Relaxed crystal structures

Sc3TeI7 (P3m1), relaxed in r2SCAN+rVV10:
{"group": "P3m1", "cell": {"a": 8.231, "c": 6.786}, "sites": [["Sc", "3d", 0.1605, 0.8395, 0], ["Te", "1a", 0, 0, 0.2463], ["I", "1b", "1/3", "2/3", 0.7437], ["I", "3d", 0.4982, 0.5018, 0.2354], ["I", "3d", 0.8347, 0.1653, 0.7471]]}

K6MgTe4 (P63mc), relaxed in r2SCAN+rVV10:
{"group": "P6_3mc", "cell": {"a": 11.006, "c": 8.252}, "sites": [["K", "6c", 0.1485, 0.8515, 0], ["K", "6c", 0.476, 0.524, 0.3124], ["Mg", "2b", "1/3", "2/3", 0.6924], ["Te", "2b", "1/3", "2/3", 0.0344], ["Te", "6c", 0.1923, 0.8077, 0.5898]]}

Nb3TeI7 (R3m), relaxed in r2SCAN+rVV10:
{"group": "R3m", "cell": {"a": 7.669, "c": 21.246}, "sites": [["Nb", "9b", 0.8679, 0.1321, 0], ["Te", "3a", 0, 0, 0.0971], ["I", "3a", 0, 0, 0.5968], ["I", "9b", 0.4984, 0.5016, 0.0729], ["I", "9b", 0.1676, 0.8324, 0.9131]]}
